Relaxed surfaces of BaAg2Te2 (Pnma)

Miller indices refer to the conventional cell with roughly a = 10.7 Å, b = 4.5 Å, c = 11.6 Å. A slab's termination, or an adsorbate's site, needn't be the most stable one. Unless it was free, the lattice is the bulk crystal's, which may come from another functional.

A (210) slab (24 Ag, 12 Ba and 24 Te atoms), relaxed in r2SCAN+rVV10 with the first 20 atoms held:
60
Lattice="11.8243 0 0 0 14.2713 0 0 0 25.3964" pbc="T T F"
Ag 4.948 2.697 11.421
Ag 11.26 2.702 11.417
Ag 0.964 9.833 11.421
Ag 6.477 9.838 11.417
Ba 2.288 5.76 11.847
Ba 3.624 12.896 11.847
Te 2.23 2.055 11.963
Te 3.682 9.191 11.963
Te 5.68 5.253 12.275
Te 0.232 12.389 12.275
Te 6.144 0.683 13.121
Te 11.592 7.818 13.121
Te 9.594 3.88 13.433
Te 8.143 11.016 13.433
Ba 9.536 0.176 13.549
Ba 8.2 7.311 13.549
Ag 0.565 3.234 13.979
Ag 6.876 3.239 13.975
Ag 5.348 10.369 13.979
Ag 10.86 10.374 13.975
Ag 11.399 0.042 8.173
Te 3.79 6.322 8.207
Ag 6.337 7.178 8.173
Te 2.122 13.457 8.207
Ba 2.406 2.788 8.506
Ba 3.506 9.924 8.506
Ag 1.189 7.107 8.583
Ag 4.723 14.243 8.583
Te 5.714 2.504 8.669
Te 0.198 9.64 8.669
Te 11.602 4.832 9.432
Te 6.135 11.968 9.432
Te 9.567 0.881 9.94
Te 8.169 8.016 9.94
Ba 8.254 4.262 10.129
Ba 9.483 11.398 10.129
Ag 6.793 0.377 10.41
Ag 10.943 7.513 10.41
Ag 0.725 0.233 10.594
Ag 5.188 7.368 10.594
Ag 11.1 5.703 14.803
Ag 6.637 12.839 14.803
Ag 5.031 5.558 14.986
Ag 0.881 12.694 14.986
Ba 3.57 1.673 15.267
Ba 2.342 8.809 15.267
Te 2.257 5.055 15.456
Te 3.655 12.191 15.456
Te 0.222 1.104 15.965
Te 5.69 8.239 15.965
Te 6.11 3.431 16.727
Te 11.626 10.567 16.727
Ag 7.101 5.964 16.813
Ag 10.635 13.1 16.813
Ba 9.418 3.148 16.89
Ba 8.318 10.283 16.89
Ag 0.425 5.894 17.224
Te 9.703 6.75 17.19
Ag 5.487 13.03 17.224
Te 8.034 13.885 17.19

A (011) slab (24 Ag, 12 Ba and 24 Te atoms), relaxed in r2SCAN+rVV10 with the first 24 atoms held:
60
Lattice="10.9069 0 0 0 12.6882 0 0 0 29.1502" pbc="T T F"
Ba 8.224 1.715 12.189
Ba 8.136 8.059 12.189
Ba 2.771 2.96 12.673
Ba 2.683 9.304 12.673
Ag 6.077 4.566 13.298
Ag 10.284 10.91 13.298
Te 8.888 4.876 13.419
Te 7.473 11.22 13.419
Ag 0.617 5.99 13.853
Ag 4.837 12.335 13.853
Te 0.223 0.827 14.312
Te 5.23 7.171 14.312
Te 5.677 2.179 14.838
Te 10.684 8.523 14.838
Ag 10.29 3.36 15.298
Ag 6.07 9.704 15.298
Te 2.019 4.474 15.731
Te 3.434 10.818 15.731
Ag 4.83 4.784 15.852
Ag 0.623 11.128 15.852
Ba 8.224 0.046 16.477
Ba 8.136 6.39 16.477
Ba 2.771 1.291 16.962
Ba 2.683 7.635 16.962
Ba 8.156 3.097 8.247
Ba 8.204 9.441 8.247
Te 9.245 6.243 8.361
Te 7.115 12.587 8.361
Ag 6.774 6.26 9.563
Ag 9.586 12.605 9.563
Te 0.06 2.321 9.923
Te 5.393 8.666 9.923
Ag 5.329 1.144 10.039
Ag 0.125 7.488 10.039
Te 5.722 3.832 10.531
Te 10.639 10.176 10.531
Ag 10.197 4.855 10.922
Ag 6.164 11.199 10.922
Te 1.974 6.087 11.423
Te 3.479 12.431 11.423
Ag 0.688 0.125 11.599
Ag 4.765 6.469 11.599
Ag 6.142 2.881 17.552
Ag 10.219 9.225 17.552
Te 8.933 3.264 17.727
Te 7.428 9.608 17.727
Ag 0.71 4.495 18.228
Ag 4.743 10.839 18.228
Te 5.185 5.518 18.62
Te 0.268 11.862 18.62
Ag 10.782 1.862 19.111
Ag 5.578 8.206 19.111
Te 5.514 0.685 19.227
Te 10.847 7.029 19.227
Ag 4.133 3.09 19.587
Ag 1.321 9.434 19.587
Te 1.662 3.107 20.789
Te 3.791 9.451 20.789
Ba 2.751 6.253 20.903
Ba 2.703 12.598 20.903

A (101) slab (16 Ag, 8 Ba and 16 Te atoms), relaxed in r2SCAN+rVV10 with the first 18 atoms held:
40
Lattice="4.6019 0 0 0 16.0865 0 0 0 31.1434" pbc="T T F"
Te 3.451 9.834 12.202
Ag 3.451 16.079 12.709
Ba 1.15 12.586 13.129
Ag 3.451 7.206 13.475
Ag 1.15 8.881 13.625
Ba 3.451 3.501 13.97
Ag 1.15 0.008 14.391
Te 1.15 6.252 14.898
Te 3.451 14.598 15.226
Te 1.15 10.542 15.917
Te 1.15 2.158 16.231
Ag 3.451 12.031 16.452
Ba 3.451 8.18 17.073
Ag 1.15 4.824 17.358
Ag 3.451 2.571 17.759
Ba 1.15 15.301 18.044
Ag 1.15 11.45 18.665
Te 3.451 5.237 18.885
Te 1.15 2.896 7.636
Te 1.15 10.497 7.959
Ag 3.451 4.157 8.566
Ba 3.451 0.92 9.319
Ag 3.451 10.88 9.429
Ag 1.15 12.645 9.65
Ba 1.15 8.046 10.234
Ag 1.15 4.037 10.295
Te 3.451 13.905 10.761
Te 3.451 5.563 11.055
Te 1.15 1.591 11.954
Te 3.451 12.992 19.129
Te 1.15 8.958 20.023
Te 3.451 1.142 20.377
Ag 3.451 7.378 20.793
Ba 1.15 3.878 21.1
Ag 1.15 15.934 21.481
Ag 3.451 14.427 21.672
Ba 3.451 11.016 21.815
Ag 1.15 7.085 22.373
Te 1.15 13.452 22.944
Te 3.451 5.787 23.177

A (201) slab (24 Ag, 12 Ba and 24 Te atoms), relaxed in r2SCAN+rVV10 with the first 28 atoms held:
60
Lattice="4.6019 0 0 0 26.0426 0 0 0 30.9151" pbc="T T F"
Ag 1.15 3.858 12.442
Te 1.15 0.966 12.844
Te 1.15 22.702 12.852
Ba 1.15 7.536 13.111
Ag 1.15 15.489 13.076
Te 1.15 12.669 13.452
Ba 1.15 19.344 13.67
Ag 3.451 10.989 13.786
Te 3.451 16.741 14.043
Ag 3.451 22.625 14.432
Ag 1.15 24.892 14.745
Te 1.15 4.734 15.134
Ag 1.15 10.486 15.391
Ba 3.451 2.13 15.507
Te 3.451 8.805 15.725
Ag 3.451 5.986 16.101
Ba 3.451 13.939 16.066
Te 3.451 20.509 16.333
Te 3.451 24.815 16.325
Ag 3.451 17.616 16.735
Ag 1.15 19.164 17.394
Te 1.15 11.965 17.804
Te 1.15 16.271 17.796
Ag 1.15 4.752 18.028
Ba 1.15 22.841 18.063
Te 1.15 1.932 18.404
Ba 1.15 8.607 18.622
Ag 3.451 0.252 18.738
Te 1.15 7.129 7.626
Te 1.15 23.347 8.483
Ag 1.15 0.014 8.731
Te 3.451 1.501 8.858
Ba 1.15 4.067 9.011
Ag 3.451 21.965 9.144
Ag 3.451 7.064 9.163
Ag 1.15 8.707 9.86
Te 1.15 15.469 10.181
Ag 1.15 21.084 10.399
Ag 3.451 16.92 10.608
Ba 3.451 13.141 10.864
Te 3.451 19.63 10.916
Te 3.451 9.605 11.239
Ba 3.451 24.703 11.166
Te 3.451 5.247 11.474
Ag 3.451 2.298 11.577
Te 3.451 6.06 18.987
Ag 3.451 12.178 19.458
Ag 1.15 14.204 19.716
Ba 3.451 17.537 20.115
Ag 1.15 25.611 20.181
Te 1.15 20.034 20.309
Ag 3.451 21.524 20.527
Ba 3.451 3.275 20.81
Te 3.451 24.255 20.863
Te 3.451 9.618 21.331
Te 3.451 14.311 21.508
Ag 3.451 6.485 21.873
Ag 1.15 7.993 22.069
Ba 1.15 11.919 22.296
Te 1.15 5.191 22.77

A (201) slab (24 Ag, 12 Ba and 24 Te atoms), relaxed in r2SCAN+rVV10 with the first 28 atoms held:
60
Lattice="4.6019 0 0 0 26.0426 0 0 0 30.9151" pbc="T T F"
Ag 1.15 3.858 12.442
Te 1.15 0.966 12.844
Te 1.15 22.702 12.852
Ba 1.15 7.536 13.111
Ag 1.15 15.489 13.076
Te 1.15 12.669 13.452
Ba 1.15 19.344 13.67
Ag 3.451 10.989 13.786
Te 3.451 16.741 14.043
Ag 3.451 22.625 14.432
Ag 1.15 24.892 14.745
Te 1.15 4.734 15.134
Ag 1.15 10.486 15.391
Ba 3.451 2.13 15.507
Te 3.451 8.805 15.725
Ag 3.451 5.986 16.101
Ba 3.451 13.939 16.066
Te 3.451 20.509 16.333
Te 3.451 24.815 16.325
Ag 3.451 17.616 16.735
Ag 1.15 19.164 17.394
Te 1.15 11.965 17.804
Te 1.15 16.271 17.796
Ag 1.15 4.752 18.028
Ba 1.15 22.841 18.063
Te 1.15 1.932 18.404
Ba 1.15 8.607 18.622
Ag 3.451 0.252 18.738
Te 1.15 7.134 7.632
Te 1.15 23.34 8.488
Ag 1.15 0.012 8.722
Te 3.451 1.5 8.858
Ba 1.15 4.065 9.009
Ag 3.451 21.949 9.135
Ag 3.451 7.054 9.164
Ag 1.15 8.708 9.866
Te 1.15 15.463 10.188
Ag 1.15 21.079 10.404
Ag 3.451 16.922 10.594
Ba 3.451 13.137 10.849
Te 3.451 19.628 10.938
Ba 3.451 24.691 11.143
Te 3.451 9.602 11.245
Te 3.451 5.246 11.481
Ag 3.451 2.29 11.579
Te 3.451 6.057 18.991
Ag 3.451 12.258 19.429
Ag 1.15 14.227 19.722
Ba 3.451 17.55 20.112
Ag 1.15 25.609 20.183
Te 1.15 20.044 20.317
Ag 3.451 21.532 20.534
Ba 3.451 3.262 20.802
Te 3.451 24.264 20.873
Te 3.451 9.586 21.353
Te 3.451 14.317 21.519
Ag 3.451 6.46 21.875
Ag 1.15 7.969 22.081
Ba 1.15 11.901 22.256
Te 1.15 5.184 22.787

A (012) slab (24 Ag, 12 Ba and 24 Te atoms), relaxed in r2SCAN+rVV10 with the first 26 atoms held:
60
Lattice="10.9069 0 0 0 14.9841 0 0 0 27.5149" pbc="T T F"
Ba 8.136 10.004 11.531
Ag 6.077 6.34 11.595
Te 8.888 6.602 11.799
Te 3.434 14.46 12.084
Ag 0.623 14.723 12.289
Te 5.677 3.612 12.387
Ba 2.683 11.059 12.352
Ag 0.617 7.546 12.534
Ag 10.29 4.612 13.165
Ba 8.224 1.099 13.347
Te 5.23 8.545 13.312
Ag 10.284 12.419 13.411
Te 7.473 12.681 13.615
Te 2.019 5.555 13.9
Ag 4.83 5.818 14.104
Ba 2.771 2.153 14.168
Te 10.684 9.691 14.203
Ag 4.837 13.625 14.349
Ag 6.07 10.69 14.981
Te 0.223 14.624 15.127
Ag 6.077 3.513 15.226
Ba 8.136 7.178 15.163
Te 8.888 3.776 15.431
Te 3.434 11.634 15.716
Ag 0.623 11.896 15.92
Ba 2.683 8.232 15.983
Te 9.212 9.297 7.314
Ba 8.104 12.428 8.146
Ag 6.839 8.737 8.599
Te 5.613 6.216 8.817
Ag 0.105 10.225 9.198
Te 7.19 0.557 9.276
Ag 9.671 7.72 9.464
Te 5.408 11.149 9.605
Ba 8.022 3.902 9.862
Te 1.853 8.35 10.177
Ag 9.712 0.32 10.259
Ag 4.675 8.516 10.407
Te 10.584 12.599 10.549
Ba 2.827 5.15 10.615
Ag 5.303 1.159 11.139
Ag 6.088 13.355 11.214
Te 0.178 2.518 11.329
Te 5.631 0.734 16.186
Ag 0.634 4.881 16.301
Ag 10.757 2.093 16.376
Ba 8.281 13.086 16.9
Te 5.131 5.637 16.966
Ag 10.129 9.721 17.107
Ag 4.259 2.932 17.256
Te 7.306 9.886 17.338
Ba 2.569 14.334 17.653
Te 10.861 7.088 17.91
Ag 4.218 10.516 18.051
Te 1.737 2.695 18.239
Ag 5.559 8.012 18.317
Te 0.16 12.02 18.698
Ag 1.386 9.499 18.916
Ba 2.651 5.808 19.368
Te 3.759 8.939 20.201

A (111) slab (24 Ag, 12 Ba and 24 Te atoms), relaxed in r2SCAN+rVV10 with the first 22 atoms held:
60
Lattice="11.838 0 0 1.7889 12.5615 0 0 0 28.0999" pbc="T T F"
Te 2.442 3.859 11.891
Te 2.925 11.565 12.218
Ag 1.668 6.528 12.501
Ba 10.708 3.579 12.843
Ba 11.521 9.871 12.811
Ag 8.729 6.741 13.09
Ag 6.693 2.061 13.152
Ag 1.916 1.523 13.471
Te 9.121 0.59 13.713
Te 7.95 9.483 13.723
Te 4.097 7.307 13.869
Te 11.319 6.685 14.231
Te 4.506 0.841 14.387
Te 7.466 4.51 14.377
Ag 13.5 12.47 14.629
Ag 8.723 11.931 14.948
Ag 6.687 7.252 15.01
Ba 3.895 4.121 15.289
Ba 4.708 10.413 15.257
Ag 1.91 7.465 15.599
Te 0.653 2.428 15.882
Te 12.974 10.133 16.209
Te 3.468 4.734 7.17
Ag 4.036 6.883 8.627
Ba 12.513 4.935 8.975
Ba 13.144 11.132 9.081
Te 10.84 1.878 9.164
Ag 3.861 3.494 9.485
Te 5.71 8.855 9.556
Te 9.781 10.812 9.733
Ag 8.572 3.308 9.85
Ag 10.716 8.233 9.857
Te 1.58 7.988 10.116
Te 6.175 2.218 10.392
Te 9.31 5.9 10.422
Ag 8.815 0.664 10.93
Ag 1.098 1.573 10.854
Ag 8.132 8.561 10.917
Ba 5.868 5.639 11.28
Ba 6.679 11.722 11.29
Ag 3.96 8.949 11.653
Ag 11.456 5.044 16.447
Ba 8.737 2.271 16.81
Ba 9.548 8.353 16.82
Ag 4.812 0.767 17.17
Ag 7.284 5.431 17.183
Ag 2.48 12.42 17.245
Te 6.106 8.093 17.678
Te 9.241 11.774 17.708
Te 1.998 6.005 17.984
Ag 4.7 5.76 18.243
Ag 6.844 10.685 18.249
Te 5.635 3.181 18.367
Te 9.706 5.137 18.544
Ag 11.555 10.499 18.615
Te 4.576 12.115 18.936
Ba 2.272 2.861 19.019
Ba 2.903 9.058 19.125
Ag 11.38 7.109 19.473
Te 11.948 9.259 20.93

A (010) slab (24 Ag, 12 Ba and 24 Te atoms), relaxed in r2SCAN+rVV10 with the first 20 atoms held:
60
Lattice="10.9069 0 0 0 11.8243 0 0 0 27.3048" pbc="T T F"
Ag 4.837 0.964 12.502
Te 0.223 2.23 12.502
Te 5.677 3.682 12.502
Ag 10.29 4.948 12.502
Te 2.019 6.144 12.502
Ag 4.83 6.477 12.502
Ba 8.136 8.2 12.502
Ba 2.683 9.536 12.502
Ag 10.284 11.26 12.502
Te 7.473 11.592 12.502
Te 3.434 0.232 14.803
Ag 0.623 0.565 14.803
Ba 8.224 2.288 14.803
Ba 2.771 3.624 14.803
Ag 6.077 5.348 14.803
Te 8.888 5.68 14.803
Ag 0.617 6.876 14.803
Te 5.23 8.143 14.803
Te 10.684 9.594 14.803
Ag 6.07 10.86 14.803
Te 1.553 6.529 7.433
Te 7.007 11.207 7.433
Te 0.227 2.023 7.828
Te 5.68 3.889 7.828
Ba 8.202 8.135 8.113
Ba 2.748 9.602 8.113
Ag 4.111 6.146 8.318
Ag 9.565 11.59 8.318
Ag 5.215 1.29 8.434
Ag 10.668 4.622 8.434
Ba 8.173 2.349 10.048
Ba 2.72 3.563 10.048
Ag 0.808 6.871 10.107
Te 5.239 8.124 10.124
Te 10.693 9.613 10.124
Ag 6.262 10.865 10.107
Ag 0.593 0.615 10.21
Ag 6.046 5.297 10.21
Te 3.432 0.231 10.251
Te 8.885 5.681 10.251
Te 2.021 6.144 17.054
Ag 4.861 6.527 17.095
Ag 10.314 11.209 17.095
Te 7.475 11.593 17.054
Ag 4.645 0.959 17.198
Te 0.214 2.212 17.18
Te 5.668 3.7 17.18
Ag 10.099 4.953 17.198
Ba 8.187 8.261 17.256
Ba 2.734 9.475 17.256
Ag 0.239 7.202 18.87
Ag 5.692 10.534 18.87
Ag 1.342 0.234 18.987
Ag 6.796 5.678 18.987
Ba 8.159 2.223 19.192
Ba 2.705 3.689 19.192
Te 5.227 7.936 19.476
Te 10.68 9.801 19.476
Te 3.9 0.617 19.872
Te 9.354 5.295 19.872
